Relaxed crystal structures

ScPd2Zn (I4/mmm), relaxed in r2SCAN:
{"group": "I4/mmm", "cell": {"a": 4.116, "c": 7.365}, "sites": [["Sc", "2a", 0, 0, 0], ["Pd", "4d", 0, 0.5, 0.25], ["Zn", "2b", 0, 0, 0.5]]}

WPd3 (Pmmm), relaxed in r2SCAN:
{"group": "Pmmm", "cell": {"a": 2.774, "b": 5.461, "c": 3.927}, "sites": [["W", "1a", 0, 0, 0], ["Pd", "1e", 0, 0.5, 0], ["Pd", "2p", 0.5, 0.2438, 0.5]]}

PdZn3 (Pm-3m), relaxed in r2SCAN:
{"group": "Pm-3m", "cell": {"a": 3.814}, "sites": [["Pd", "1a", 0, 0, 0], ["Zn", "3c", 0, 0.5, 0.5]]}
